Relaxed structures from a DFT study of these cases:
- Mg on In's site with added H near the interface of amorphous Al2O3 on amorphous In3GaZn2O8
- Mg on In's site near the interface of amorphous Al2O3 on amorphous In3GaZn2O8

They can include metastable forms and reference structures, such as a clean host or a free molecule. Learned potentials proposed many of the starting structures, and made any amorphous part.

A periodic cell (Al52Ga10In29MgO158Zn20, charge +1), relaxed in r2SCAN:
270
Lattice="11 0 0 0 11 0 0 0 26.1985" pbc="T T T"
O 0.345 10.112 0.213
O 7.535 9.481 0.254
In 8.26 3.529 0.358
In 2.546 3.791 0.614
O 5.559 7.155 0.604
Zn 6.899 0.231 0.829
Zn 3.569 0.389 0.778
O 9.232 5.207 0.99
Ga 5.734 5.272 1.049
O 5.971 3.213 1.149
In 3.493 7.488 1.109
In 9.396 9.158 1.096
O 1.343 7.772 1.176
O 3.853 5.247 1.415
In 0.091 6.08 1.408
Zn 0.042 2.511 1.592
O 9.18 2.283 1.717
O 3.274 9.718 1.739
O 3.286 2.092 1.905
Zn 1.339 9.753 1.963
O 1.034 4.053 2.269
O 9.434 7.533 2.423
O 5.826 0.153 2.457
O 0.852 0.869 2.534
O 8.835 10.57 2.577
Zn 8.448 5.771 2.682
In 5.325 2.171 2.799
O 6.52 5.662 2.766
O 3.956 7.309 3.176
Zn 4.114 5.23 3.413
Ga 10.325 0.184 3.46
Ga 2.318 1.617 3.456
Zn 8.858 2.796 3.529
O 0.568 6.584 3.633
O 0.228 9.518 3.634
In 4.288 9.527 3.569
O 7.157 2.034 3.948
O 9.426 4.572 4.013
Ga 10.183 7.796 4.129
In 7.255 10.76 4.149
O 4.696 3.572 4.204
O 6.15 8.977 4.218
O 3.483 0.419 4.281
In 0.636 4.506 4.312
Zn 2.316 7.192 4.281
O 10.026 1.551 4.606
In 6.4 6.94 4.574
O 2.655 5.363 4.833
O 1.754 2.65 4.878
O 8.528 7.199 5.037
O 2.952 8.78 5.227
Zn 1.185 9.57 5.364
In 6.287 2.941 5.633
O 8.767 10.235 5.634
O 6.815 5.059 5.724
O 6.252 0.572 5.929
O 10.841 8.188 5.911
In 8.937 5.076 6.045
Zn 4.22 0.598 6.051
In 3.119 3.973 6.203
O 0.092 4.911 6.308
O 5.208 7.047 6.33
In 9.153 1.116 6.479
Zn 1.186 1.641 6.496
O 4.475 2.462 6.624
O 8.119 3.023 6.764
In 8.864 8.485 6.863
O 1.255 10.708 6.88
Zn 0.381 6.643 7.037
In 3.895 8.357 7.126
Zn 5.83 5.545 7.362
O 10.635 1.975 7.525
O 9.345 6.504 7.646
O 2.095 2.919 7.725
O 4.284 10.401 7.651
O 1.807 7.827 7.874
In 6.403 10.901 7.916
O 4.163 4.812 8.15
O 7.177 8.912 8.063
Ga 0.925 9.533 8.225
O 8.326 0.629 8.401
In 3.955 2.663 8.725
O 5.926 1.864 8.847
O 10.172 9.187 8.781
In 7.781 2.831 8.864
O 6.797 5.038 9.037
In 0.372 3.038 9.09
Zn 8.72 5.627 9.241
O 4.455 8.161 9.268
O 9.453 3.885 9.683
Zn 2.235 7.452 9.764
In 6.583 8.044 9.825
O 1.772 9.695 9.886
In 3.863 10.168 9.888
O 3.199 1.157 10.011
In 9.143 0.055 10.218
In 4.867 5.295 10.164
O 5.959 10.716 10.231
Ga 10.169 8.083 10.33
O 10.732 1.386 10.411
O 1.839 3.718 10.385
O 8.527 7.202 10.403
O 0.497 6.876 10.577
Zn 1.393 0.503 10.667
O 4.635 3.316 10.757
O 7.915 1.735 10.882
Zn 5.942 1.777 10.937
O 3.174 6.345 11.012
O 6.768 9.823 11.117
O 5.95 6.754 11.406
O 9.955 9.554 11.507
Ga 2.996 2.735 11.575
In 9.304 2.897 11.826
In 1.431 5.299 11.807
O 3.945 9.485 12.034
Zn 7.839 6.336 12.076
Mg 4.269 7.48 12.173
O 2.084 1.278 12.324
O 10.902 3.935 12.418
O 8.008 4.521 12.553
O 5.279 1.319 12.715
O 2.901 4.091 12.844
Zn 5.508 10.423 12.784
O 10.023 1.331 13.322
O 8.467 7.798 13.273
Ga 9.923 9.036 13.283
Ga 0.851 1.378 13.641
In 2.536 9.382 13.631
O 0.611 8.357 13.693
O 0.898 5.649 13.974
O 3.566 7.493 13.951
Al 0.003 4.173 14.139
Ga 5.852 2.192 14.184
O 5.726 4.03 14.224
Al 7.6 4.241 14.245
Zn 3.914 4.731 14.222
O 7.683 2.433 14.452
O 6.259 10.22 14.569
O 1.363 10.864 14.55
O 0.932 2.826 14.766
In 7.228 8.398 14.757
Al 0.735 7.068 14.909
O 9.385 9.883 14.854
O 9.461 4.464 14.97
In 9.128 1.093 15.218
O 7.35 5.748 15.335
O 3.1 9.338 15.704
O 5.21 1.532 15.843
O 10.161 7.228 15.784
Al 3.659 7.593 15.809
O 4.066 5.739 15.908
Al 9.03 5.869 15.985
O 5.655 7.634 15.956
O 1.924 6.85 16.162
Al 6.075 10.993 16.178
O 2.978 3.493 16.34
Al 9.786 8.933 16.343
Al 1.847 10.469 16.261
Al 5.8 5.796 16.381
Al 1.244 2.616 16.537
O 7.74 0.375 16.704
O 10.38 2.01 16.714
Al 2.373 5.162 16.685
O 8.102 8.474 16.726
O 2.054 1.089 16.868
Al 4.517 2.822 16.932
O 0.311 9.663 16.935
O 0.607 4.293 17.044
O 5.757 4.119 17.181
O 5.493 9.813 17.361
Al 9.777 3.507 17.455
O 8.883 5.083 17.539
Al 6.522 8.236 17.538
O 8.031 2.815 17.85
O 3.87 7.721 17.853
O 6.618 6.36 17.971
Al 7.255 4.386 18.134
O 2.593 10.213 18.206
Al 7.878 1.144 18.311
Al 4.095 9.376 18.347
O 4.214 1.97 18.426
O 2.531 5.295 18.438
Al 2.533 1.092 18.705
Al 0.843 9.586 18.683
O 1.414 2.548 18.772
Al 2.725 6.944 18.952
Al 1.107 4.354 19.09
O 6.456 0.546 19.18
O 10.178 3.453 19.233
O 1.327 7.963 19.162
O 9.314 0.818 19.318
O 6.797 8.513 19.275
O 10.152 9.064 19.274
O 0.793 0.186 19.549
Al 10.871 1.808 19.527
O 0.019 5.72 19.467
Al 7.199 6.776 19.706
O 7.486 4.714 19.881
Al 10.658 7.412 19.923
Al 5.058 1.512 19.956
Al 9.42 5.017 19.998
O 8.91 6.789 20.039
O 4.516 9.349 20.142
Al 6.359 9.971 20.322
Al 9.456 10.317 20.267
O 3.338 0.86 20.394
O 3.433 6.769 20.55
O 5.88 2.82 20.948
O 1.839 4.291 20.882
O 5.918 6.378 20.881
O 7.955 10.196 21.091
O 0.423 1.892 21.263
Al 6.093 4.625 21.323
Al 4.815 7.755 21.314
O 5.54 0.349 21.404
Al 0.934 0.181 21.463
O 2.048 9.812 21.545
Al 3.766 10.459 21.498
Al 2.929 5.486 21.637
O 0.134 7.418 21.636
O 9.783 4.653 21.696
O 10.393 10.395 21.738
O 6.155 8.779 21.98
Al 1.361 3.083 22.079
O 4.345 4.561 22.202
Al 6.449 1.671 22.284
Al 1.681 8.15 22.403
Al 0.112 5.757 22.567
O 3.609 8.293 22.581
O 8.128 2.208 22.664
Al 7.546 9.547 22.681
O 7.153 4.81 22.823
O 1.896 6.306 22.8
Al 8.73 3.944 22.923
O 2.751 2.39 22.983
O 0.656 4.049 23.318
O 3.947 10.901 23.316
O 0.981 0.411 23.435
Al 10.446 10.005 23.445
Al 4.115 3.387 23.509
O 8.976 8.892 23.496
O 7.019 0.059 23.605
O 5.56 2.369 23.684
Al 2.615 0.856 23.884
O 9.977 5.921 23.917
O 0.728 8.801 23.875
O 5.002 6.444 24.039
Al 6.54 5.752 24.223
Al 4.121 7.9 24.21
Al 8.433 1.387 24.253
Al 5.377 10.791 24.371
Al 9.265 7.384 24.468
O 9.798 0.314 24.578
O 9.282 3.383 24.561
O 7.551 7.099 24.838
O 5.368 9.085 24.817
Al 10.992 3.972 24.929
O 3.986 3.401 25.287
Al 0.482 0.67 25.374
O 2.801 8.057 25.353
O 2.303 0.692 25.566
Al 5.658 2.595 25.599
O 6.563 4.597 25.564
Al 1.006 8.439 25.643
O 7.423 1.777 25.666
O 5.152 0.766 25.842
O 0.389 2.41 25.832
Al 6.538 8.201 25.82
O 10.244 7.816 25.863
O 1.004 5.009 25.96

A periodic cell (Al52Ga10In29MgO158Zn20, net moment 1 μB), relaxed in r2SCAN:
270
Lattice="11 0 0 0 11 0 0 0 26.1985" pbc="T T T"
O 7.532 9.485 0.244
O 0.332 10.079 0.208
In 8.241 3.531 0.392
O 5.541 7.166 0.638
In 2.549 3.756 0.657
Zn 6.951 0.255 0.831
Zn 3.594 0.363 0.785
O 9.22 5.192 1.018
Ga 5.72 5.271 1.065
In 3.464 7.47 1.111
In 9.393 9.131 1.071
O 5.96 3.202 1.166
O 1.314 7.747 1.162
O 3.843 5.23 1.436
In 0.084 6.044 1.417
Zn 0.041 2.421 1.636
O 9.17 2.258 1.716
O 3.265 9.697 1.743
O 3.278 2.056 1.929
Zn 1.33 9.736 1.961
O 1.028 3.979 2.282
O 5.85 0.146 2.433
O 9.435 7.509 2.389
O 8.832 10.558 2.541
O 0.859 0.797 2.583
Zn 8.452 5.749 2.721
In 5.311 2.146 2.821
O 6.52 5.641 2.769
O 3.918 7.287 3.173
Zn 4.093 5.214 3.444
Ga 10.295 0.103 3.511
Ga 2.327 1.563 3.494
Zn 8.845 2.762 3.527
O 0.561 6.521 3.606
O 0.216 9.45 3.616
In 4.26 9.485 3.578
O 7.143 2.009 3.968
O 9.423 4.527 4.032
Ga 10.187 7.746 4.092
In 7.245 10.734 4.139
O 4.704 3.562 4.232
O 6.134 8.96 4.214
O 3.594 0.433 4.275
In 0.635 4.448 4.325
Zn 2.3 7.141 4.309
O 10.055 1.55 4.585
In 6.389 6.917 4.55
O 2.623 5.299 4.84
O 1.762 2.593 4.917
O 8.523 7.141 4.974
O 2.873 8.791 5.191
Zn 1.109 9.537 5.386
O 8.889 10.19 5.478
In 6.306 2.941 5.656
O 6.835 5.058 5.759
O 10.824 8.101 5.881
O 6.382 0.515 6.013
Zn 4.341 0.54 6.056
In 8.954 5.024 6.074
O 4.954 6.926 6.095
In 3.134 3.915 6.228
O 0.109 4.867 6.318
In 9.186 1.043 6.424
Zn 1.129 1.644 6.56
O 4.527 2.403 6.643
O 8.118 2.975 6.763
In 8.872 8.421 6.777
O 1.03 10.709 6.871
Zn 0.378 6.593 7.081
In 3.832 8.307 7.076
Zn 5.743 5.646 7.286
O 10.535 2.11 7.539
O 4.285 10.329 7.602
O 9.362 6.452 7.656
O 2.136 2.821 7.771
O 7.116 8.711 7.792
O 1.747 7.811 7.86
In 6.445 10.73 8.003
O 4.176 4.728 8.102
Ga 0.924 9.512 8.244
O 8.44 0.439 8.347
In 4.069 2.609 8.729
In 8.043 2.523 8.827
O 6.069 1.785 8.936
O 10.185 9.182 8.856
O 6.605 5.769 9.005
In 0.421 3.074 9.125
O 4.321 7.973 9.149
Zn 8.602 5.63 9.246
O 9.377 3.891 9.698
In 6.547 7.945 9.681
Zn 2.296 7.538 9.814
O 1.868 9.711 9.828
In 4.019 10.082 9.886
O 3.409 1.111 10.037
In 4.746 5.4 10.131
O 6.133 10.046 10.083
In 9.377 10.992 10.174
O 10.92 1.343 10.322
O 1.885 3.806 10.388
O 8.533 7.214 10.436
Ga 10.175 8.034 10.377
Zn 1.604 0.503 10.649
O 0.553 6.896 10.592
O 4.697 3.377 10.726
O 8.047 1.591 10.875
Zn 6.01 1.738 10.926
O 3.2 6.439 11.138
O 5.972 6.724 11.404
Ga 3.059 2.825 11.569
O 9.937 9.505 11.561
In 9.237 2.937 11.896
In 1.46 5.37 11.866
O 3.772 9.575 12.018
Zn 7.83 6.408 12.14
O 2.138 1.377 12.304
Mg 4.396 7.568 12.333
O 10.87 4.005 12.396
O 7.955 4.53 12.565
O 5.375 1.246 12.663
O 6.065 8.537 12.848
O 2.925 4.135 12.857
Zn 5.436 10.35 12.856
O 10.043 1.391 13.294
Ga 9.927 8.969 13.332
O 8.674 7.597 13.481
Ga 0.871 1.439 13.594
In 2.481 9.393 13.648
O 0.619 8.366 13.759
O 0.905 5.666 14.024
O 3.438 7.508 14.006
Al 10.969 4.216 14.13
Ga 5.889 2.107 14.185
O 5.703 3.945 14.226
Al 7.552 4.241 14.262
Zn 3.924 4.704 14.272
O 7.712 2.428 14.433
O 1.357 10.937 14.54
In 7.139 8.451 14.64
O 6.332 10.42 14.64
O 0.927 2.877 14.737
O 9.409 9.929 14.847
O 9.438 4.505 14.979
Al 0.751 7.081 14.97
In 9.148 1.086 15.206
O 7.29 5.727 15.353
O 3.074 9.386 15.738
Al 3.637 7.632 15.831
O 5.23 1.579 15.886
O 4.056 5.763 15.92
O 10.195 7.252 15.868
Al 8.986 5.945 15.955
O 5.619 7.679 15.977
O 1.92 6.876 16.241
Al 6.114 0.062 16.261
O 2.979 3.519 16.329
Al 9.764 8.961 16.333
Al 1.819 10.525 16.25
Al 5.777 5.855 16.409
Al 1.233 2.651 16.498
O 10.38 2.058 16.69
Al 2.377 5.184 16.705
O 8.073 8.49 16.659
O 7.791 0.413 16.76
O 2.039 1.137 16.88
Al 4.524 2.872 16.94
O 0.29 9.722 16.938
O 0.621 4.313 17.054
O 5.739 4.174 17.215
Al 9.779 3.565 17.423
O 5.487 9.862 17.393
O 8.883 5.143 17.526
Al 6.523 8.285 17.513
O 8.034 2.877 17.843
O 3.855 7.756 17.88
O 6.62 6.407 17.98
Al 7.259 4.449 18.125
O 2.583 10.269 18.236
Al 7.898 1.216 18.335
Al 4.076 9.414 18.347
O 4.21 2.022 18.437
O 2.536 5.309 18.461
Al 2.538 1.143 18.71
Al 0.83 9.633 18.679
O 1.42 2.579 18.823
Al 2.698 6.973 18.952
Al 1.094 4.38 19.09
O 6.46 0.613 19.178
O 10.184 3.496 19.21
O 1.313 8.011 19.169
O 6.801 8.562 19.263
O 10.135 9.103 19.271
O 9.313 0.883 19.356
O 0.019 5.764 19.454
O 0.766 0.213 19.577
Al 10.873 1.855 19.55
Al 7.195 6.828 19.703
O 7.485 4.759 19.881
Al 10.648 7.452 19.914
Al 5.063 1.57 19.965
Al 9.417 5.052 19.974
O 8.905 6.827 20.047
O 4.512 9.393 20.148
Al 6.358 10.022 20.301
Al 9.46 10.362 20.269
O 3.337 0.917 20.405
O 3.405 6.807 20.559
O 1.812 4.332 20.912
O 5.907 6.422 20.879
O 5.885 2.869 20.966
O 7.951 10.231 21.082
O 0.412 1.917 21.293
Al 6.107 4.668 21.326
Al 4.798 7.799 21.302
O 5.548 0.4 21.398
Al 0.927 0.204 21.476
Al 3.773 10.52 21.487
O 0.129 7.448 21.63
O 2.061 9.849 21.561
O 9.812 4.653 21.652
Al 2.915 5.521 21.652
O 10.387 10.414 21.75
O 6.137 8.817 21.984
Al 1.345 3.114 22.099
O 4.335 4.6 22.216
Al 6.47 1.718 22.303
Al 1.677 8.173 22.399
Al 0.086 5.775 22.542
O 3.596 8.283 22.595
O 8.135 2.298 22.695
Al 7.528 9.592 22.669
O 7.152 4.868 22.837
O 1.861 6.321 22.82
O 2.737 2.425 23.011
Al 8.783 4.09 22.982
O 0.618 4.062 23.348
O 3.957 10.928 23.306
Al 10.418 10.006 23.446
O 0.987 0.43 23.45
Al 4.109 3.422 23.525
O 8.944 8.908 23.487
O 7.009 0.098 23.591
O 5.556 2.41 23.695
O 9.799 5.902 23.791
Al 2.625 0.872 23.892
O 0.715 8.817 23.869
O 4.961 6.433 24.105
Al 6.511 5.764 24.247
Al 4.103 7.906 24.222
Al 8.482 1.478 24.262
Al 9.206 7.388 24.435
Al 5.382 10.803 24.367
O 9.796 0.326 24.579
O 9.307 3.37 24.606
O 5.343 9.098 24.829
O 7.511 7.117 24.858
Al 0.035 3.861 24.975
O 3.973 3.401 25.309
Al 0.501 0.62 25.366
O 2.779 8.052 25.357
O 2.321 0.639 25.57
Al 5.65 2.595 25.606
O 6.556 4.605 25.586
Al 0.986 8.417 25.631
O 7.426 1.792 25.667
O 5.155 0.774 25.838
O 10.229 7.78 25.81
Al 6.507 8.216 25.842
O 0.42 2.341 25.872
O 0.99 4.963 25.978

A periodic cell (Al52Ga10In29MgO158Zn20, charge -1), relaxed in r2SCAN:
270
Lattice="11 0 0 0 11 0 0 0 26.1985" pbc="T T T"
O 7.545 9.476 0.244
O 0.34 10.069 0.21
In 8.242 3.524 0.402
In 2.561 3.755 0.648
O 5.548 7.17 0.628
Zn 6.942 0.236 0.825
Zn 3.595 0.346 0.78
O 9.223 5.191 1.023
O 5.973 3.192 1.147
Ga 5.737 5.279 1.055
In 3.472 7.466 1.111
In 9.394 9.103 1.098
O 1.315 7.73 1.159
O 3.858 5.229 1.416
In 0.093 6.025 1.439
Zn 0.051 2.431 1.633
O 9.181 2.255 1.723
O 3.271 9.682 1.749
O 3.287 2.046 1.91
Zn 1.336 9.717 1.969
O 1.035 3.997 2.275
O 5.852 0.121 2.432
O 9.445 7.496 2.432
O 0.866 0.803 2.567
O 8.852 10.527 2.576
Zn 8.459 5.731 2.738
In 5.337 2.127 2.801
O 6.526 5.645 2.762
O 3.924 7.273 3.172
Zn 4.135 5.203 3.427
Ga 10.328 0.101 3.512
Ga 2.341 1.56 3.482
Zn 8.869 2.74 3.554
O 0.568 6.525 3.633
O 0.245 9.449 3.642
In 4.275 9.466 3.595
O 7.162 1.977 3.95
O 9.442 4.517 4.036
O 4.728 3.541 4.188
Ga 10.184 7.742 4.155
O 6.155 8.929 4.199
In 7.262 10.713 4.177
O 3.557 0.395 4.278
In 0.652 4.449 4.335
Zn 2.31 7.137 4.318
O 10.038 1.503 4.611
In 6.422 6.898 4.604
O 2.666 5.302 4.827
O 1.771 2.599 4.89
O 8.536 7.146 5.042
O 2.946 8.733 5.24
Zn 1.175 9.497 5.399
In 6.314 2.902 5.641
O 8.828 10.168 5.604
O 6.847 5.018 5.708
O 10.836 8.117 5.923
O 6.328 0.503 5.992
Zn 4.302 0.542 6.066
In 8.962 5.003 6.096
In 3.135 3.954 6.247
O 0.123 4.879 6.321
O 5.158 6.959 6.294
In 9.18 1.054 6.497
Zn 1.197 1.611 6.539
O 4.508 2.425 6.611
O 8.143 2.965 6.741
In 8.858 8.43 6.916
O 1.153 10.68 6.871
Zn 0.386 6.599 7.109
In 3.893 8.283 7.17
Zn 5.868 5.519 7.369
O 10.627 2.036 7.511
O 4.282 10.335 7.611
O 2.13 2.866 7.744
O 9.366 6.442 7.679
O 1.789 7.788 7.894
In 6.424 10.768 8.021
O 4.162 4.77 8.106
O 7.17 8.759 8.113
Ga 0.927 9.489 8.233
O 8.364 0.566 8.386
In 4.014 2.596 8.72
O 10.166 9.169 8.796
O 5.957 1.749 8.884
In 7.784 2.801 8.86
O 6.839 4.825 8.921
In 0.389 3.06 9.109
Zn 8.61 5.631 9.285
O 4.364 8.09 9.27
O 9.454 3.879 9.705
Zn 2.309 7.546 9.875
O 1.78 9.694 9.857
In 3.923 10.145 9.896
O 3.236 1.118 9.981
In 4.772 5.265 10.126
In 6.546 8.255 10.123
In 9.269 0.08 10.178
O 6.044 10.333 10.201
O 10.835 1.382 10.385
O 1.854 3.777 10.385
O 8.501 7.217 10.443
Ga 10.151 8.056 10.35
O 0.528 6.92 10.611
Zn 1.481 0.476 10.673
O 4.646 3.27 10.722
Zn 5.969 1.577 10.897
O 7.967 1.68 10.871
O 3.209 6.385 11.126
O 5.982 6.507 11.217
O 9.857 9.523 11.528
Ga 3.013 2.774 11.562
In 9.281 2.948 11.834
In 1.461 5.349 11.856
O 3.734 9.519 11.976
Zn 7.81 6.356 12.139
O 2.101 1.333 12.306
Mg 4.501 7.551 12.252
O 10.878 4.015 12.429
O 6.26 8.614 12.534
O 8.005 4.511 12.613
O 5.293 1.246 12.673
Zn 5.463 10.344 12.764
O 2.905 4.092 12.853
O 10.03 1.404 13.298
Ga 9.917 8.936 13.298
O 8.688 7.538 13.501
Ga 0.857 1.41 13.609
In 2.499 9.346 13.608
O 0.62 8.327 13.726
O 3.564 7.486 13.959
O 0.933 5.633 14.056
Ga 5.86 2.082 14.175
O 5.699 3.931 14.217
Al 10.98 4.192 14.162
Zn 3.949 4.748 14.194
Al 7.548 4.195 14.281
O 7.682 2.397 14.475
In 7.064 8.473 14.486
O 1.35 10.888 14.514
O 6.303 10.411 14.647
O 0.933 2.842 14.757
O 9.428 9.923 14.804
Al 0.745 7.064 14.967
O 9.47 4.458 15.077
In 9.146 1.071 15.198
O 7.294 5.672 15.366
O 3.067 9.347 15.708
Al 3.664 7.609 15.787
O 5.234 1.571 15.899
O 4.062 5.735 15.897
O 10.211 7.237 15.874
O 5.632 7.658 15.928
Al 8.972 5.96 15.965
Al 6.128 0.052 16.25
O 1.946 6.873 16.21
Al 1.813 10.491 16.211
Al 9.75 8.95 16.284
O 2.972 3.494 16.354
Al 5.778 5.834 16.391
Al 1.246 2.626 16.519
O 8.073 8.454 16.591
O 10.388 2.032 16.709
Al 2.39 5.171 16.674
O 7.81 0.385 16.766
O 2.045 1.094 16.863
Al 4.524 2.859 16.938
O 0.284 9.702 16.916
O 0.623 4.309 17.045
O 5.728 4.166 17.228
Al 9.783 3.582 17.356
O 5.494 9.847 17.379
Al 6.541 8.278 17.46
O 8.887 5.164 17.555
O 8.038 2.88 17.809
O 3.876 7.733 17.864
O 6.616 6.404 17.961
Al 7.259 4.444 18.111
O 2.593 10.239 18.233
Al 7.908 1.221 18.316
Al 4.088 9.39 18.326
O 4.208 2.002 18.436
O 2.535 5.303 18.438
Al 2.541 1.113 18.688
Al 0.831 9.616 18.65
O 1.427 2.563 18.781
Al 2.703 6.963 18.927
Al 1.087 4.373 19.047
O 1.315 7.997 19.149
O 6.469 0.615 19.168
O 10.191 3.494 19.172
O 6.816 8.563 19.228
O 10.141 9.098 19.267
O 9.312 0.884 19.352
O 0.027 5.759 19.45
O 0.77 0.203 19.546
Al 10.874 1.852 19.505
Al 7.194 6.831 19.674
O 7.479 4.744 19.87
Al 9.417 5.044 19.932
Al 10.649 7.446 19.898
Al 5.063 1.56 19.956
O 8.904 6.819 20.028
O 4.522 9.38 20.136
Al 6.367 10.017 20.269
Al 9.463 10.359 20.253
O 3.329 0.904 20.402
O 3.405 6.801 20.542
O 1.819 4.317 20.888
O 5.911 6.418 20.859
O 5.885 2.857 20.963
O 7.954 10.223 21.067
O 0.422 1.909 21.257
Al 6.118 4.662 21.304
Al 4.801 7.791 21.286
Al 0.937 0.197 21.437
O 5.549 0.387 21.384
O 2.062 9.835 21.549
Al 3.777 10.506 21.472
O 9.807 4.649 21.626
Al 2.915 5.509 21.626
O 0.126 7.447 21.618
O 10.394 10.416 21.733
O 6.143 8.801 21.976
Al 1.346 3.105 22.075
O 4.337 4.596 22.203
Al 6.476 1.702 22.295
Al 1.676 8.162 22.386
Al 0.08 5.768 22.513
O 3.598 8.27 22.587
O 8.141 2.294 22.688
Al 7.531 9.587 22.653
O 7.154 4.864 22.825
O 1.857 6.307 22.797
O 2.737 2.421 23.002
Al 8.788 4.091 22.965
O 0.609 4.047 23.327
O 3.957 10.92 23.293
O 0.987 0.42 23.437
Al 10.432 10.014 23.43
Al 4.114 3.415 23.509
O 8.953 8.914 23.474
O 7.005 0.091 23.572
O 5.559 2.399 23.686
O 9.799 5.904 23.77
Al 2.623 0.864 23.876
O 0.715 8.806 23.863
O 4.964 6.427 24.104
Al 6.519 5.763 24.235
Al 4.105 7.899 24.216
Al 8.503 1.494 24.259
Al 9.214 7.392 24.421
Al 5.384 10.798 24.351
O 9.804 0.327 24.573
O 9.31 3.367 24.598
O 7.516 7.121 24.839
O 5.346 9.095 24.821
Al 0.043 3.853 24.962
O 3.982 3.395 25.295
Al 0.507 0.61 25.367
O 2.781 8.046 25.353
O 2.328 0.627 25.557
Al 5.656 2.583 25.594
O 6.572 4.612 25.58
Al 0.984 8.408 25.629
O 7.434 1.785 25.659
O 5.16 0.763 25.829
O 10.224 7.777 25.81
Al 6.514 8.215 25.83
O 0.425 2.333 25.864
O 0.992 4.955 25.968
